Relaxed surfaces of SrAs (P-62m)

Miller indices refer to the conventional cell with roughly a = 8.3 Å, c = 6.2 Å. A slab's termination, or an adsorbate's site, needn't be the most stable one. Unless it was free, the lattice is the bulk crystal's, which may come from another functional.

A (11-20) slab (18 As and 18 Sr atoms), relaxed in r2SCAN with the first 12 atoms held:
36
Lattice="6.2173 0 0 0 14.3881 0 0 0 26.7399" pbc="T T F"
Sr 0 7.194 11.853
Sr 0 2.243 12.122
Sr 0 12.145 12.122
As 1.857 0 13.417
As 4.361 0 13.417
As 1.285 4.796 13.417
As 4.932 4.796 13.417
As 1.285 9.592 13.417
As 4.932 9.592 13.417
Sr 3.109 7.194 14.632
Sr 3.109 2.545 14.886
Sr 3.109 11.843 14.886
Sr 0 0 7.954
Sr 0 4.943 8.175
Sr 0 9.445 8.175
As 1.864 7.194 9.209
As 4.354 7.194 9.209
As 1.292 2.4 9.252
As 4.925 2.4 9.252
As 1.292 11.988 9.252
As 4.925 11.988 9.252
Sr 3.109 0 10.489
Sr 3.109 4.641 10.736
Sr 3.109 9.747 10.736
Sr 0 0 16
Sr 0 4.965 16.27
Sr 0 9.423 16.27
As 1.265 2.393 17.635
As 4.953 2.393 17.635
As 1.844 7.194 17.575
As 4.374 7.194 17.575
As 1.265 11.996 17.635
As 4.953 11.996 17.635
Sr 3.109 0 18.526
Sr 3.109 4.64 18.716
Sr 3.109 9.748 18.716

A (10-10) slab (12 As and 12 Sr atoms), relaxed in r2SCAN:
24
Lattice="6.2173 0 0 0 8.307 0 0 0 27.6834" pbc="T T F"
As 1.256 0.026 7.938
As 4.962 0.026 7.938
Sr 3.109 2.336 7.872
Sr 0 5.666 8.112
As 1.857 4.16 10.136
As 4.361 4.16 10.136
Sr 0 1.546 10.331
Sr 3.109 7.137 10.258
Sr 0 5.476 12.449
As 1.299 0.002 12.722
As 4.918 0.002 12.722
Sr 3.109 2.69 12.75
Sr 3.109 6.844 14.933
As 1.299 4.156 14.962
As 4.918 4.156 14.962
Sr 0 1.322 15.234
Sr 3.109 2.984 17.425
Sr 0 5.699 17.353
As 1.857 0.006 17.547
As 4.361 0.006 17.547
Sr 0 1.513 19.571
As 1.256 4.179 19.745
As 4.962 4.179 19.745
Sr 3.109 6.49 19.812

A (10-11) slab (36 As and 36 Sr atoms), relaxed in r2SCAN with the first 26 atoms held:
72
Lattice="10.376 0 0 3.7255 15.2247 0 0 0 29.5121" pbc="T T F"
Sr 11.813 6.867 12.404
Sr 8.488 14.479 12.404
As 10.006 4.371 13
As 6.681 11.983 13
Sr 7.941 1.865 13.092
Sr 4.615 9.478 13.092
As 4.838 2.113 13.809
As 11.889 9.726 13.809
Sr 1.652 2.135 13.87
Sr 8.703 9.747 13.87
As 6.681 7.451 14.568
As 13.731 15.063 14.568
Sr 4.412 5.134 14.756
Sr 11.463 12.746 14.756
As 11.546 5.044 14.944
As 8.221 12.656 14.944
Sr 8.488 5.121 15.642
Sr 5.162 12.733 15.642
As 6.338 2.769 15.703
As 3.013 10.381 15.703
Sr 4.412 0.324 16.42
Sr 11.463 7.936 16.42
As 1.17 0.511 16.513
As 8.221 8.124 16.513
Sr 8.488 0.882 17.108
Sr 5.162 8.494 17.108
Sr 4.285 12.799 7.878
As 3.057 10.171 8.283
As 6.359 2.726 8.388
Sr 4.371 0.45 8.561
Sr 11.268 7.94 8.593
As 1.175 0.372 8.951
Sr 5.082 7.965 9.087
As 8.254 8.196 9.056
Sr 8.275 0.577 9.249
As 2.873 5.833 9.831
As 9.999 13.436 9.782
Sr 11.031 3.453 10.113
As 4.575 10.969 10.193
Sr 7.796 11.063 10.158
As 7.896 3.391 10.292
Sr 11.829 11.123 10.849
Sr 4.777 3.552 10.864
As 2.534 1.09 10.964
As 9.678 8.791 11.058
Sr 7.784 6.271 11.564
As 4.469 6.529 11.751
Sr 4.401 13.901 11.754
As 11.514 14.079 11.779
As 10.457 13.595 17.745
As 3.346 6.057 17.758
Sr 8.376 11.088 17.758
Sr 1.271 3.449 17.933
As 8.526 3.745 18.445
Sr 5.305 3.783 18.633
As 5.341 11.406 18.553
Sr 12.459 11.384 18.646
As 3.308 1.407 19.194
As 10.419 9.007 19.332
Sr 8.152 6.673 19.351
Sr 4.873 14.4 19.432
As 4.935 6.737 19.679
As 11.948 14.26 19.76
Sr 8.866 14.501 20.252
Sr 1.868 6.531 20.429
As 9.925 4.377 20.452
As 6.807 11.917 20.557
Sr 7.905 2.089 20.949
Sr 4.73 9.555 20.922
As 4.819 2.106 21.13
As 12.073 9.53 21.207
Sr 9.432 10.704 21.566

A (10-12) slab (24 As and 24 Sr atoms), relaxed in r2SCAN with the first 20 atoms held:
48
Lattice="8.307 0 0 0 15.6739 0 0 0 27.2411" pbc="T T F"
As 4.153 12.273 11.536
Sr 5.623 15.105 11.675
Sr 7.012 6.991 11.795
As 0 9.845 11.962
As 4.153 2.221 12.456
Sr 2.59 4.932 12.685
Sr 1.215 12.769 12.685
As 4.153 7.644 12.913
As 0 0.02 13.407
Sr 7.012 2.874 13.574
Sr 5.623 10.433 13.694
As 4.153 13.266 13.834
As 0 5.669 14.389
Sr 1.469 8.501 14.529
Sr 2.859 0.387 14.649
As 4.153 3.241 14.816
As 0 11.291 15.31
Sr 5.369 6.166 15.538
Sr 6.743 14.003 15.538
As 0 1.04 15.767
As 0.015 13.583 7.844
Sr 7.009 0.603 8.114
As 8.269 3.39 8.693
Sr 1.338 6.095 9.036
Sr 2.78 13.956 9.054
As 4.218 1.043 9.539
As 0.049 8.834 9.634
Sr 7.031 11.579 9.73
Sr 5.408 3.828 9.926
As 0.03 14.423 10.254
As 4.102 6.634 10.54
Sr 1.466 1.541 10.834
Sr 2.844 9.453 10.77
As 8.267 4.243 11.065
As 4.202 9.018 16.191
Sr 1.274 3.81 16.413
Sr 2.794 11.768 16.483
As 0.02 6.664 16.736
As 4.104 14.543 17.085
Sr 5.406 1.697 17.396
As 3.994 4.327 17.452
Sr 7.02 9.419 17.456
As 8.239 12.285 17.703
Sr 2.785 7.165 18.171
Sr 1.374 15.045 18.265
As 4.168 9.866 18.599
Sr 5.449 12.695 19.166
As 4.186 15.431 19.456
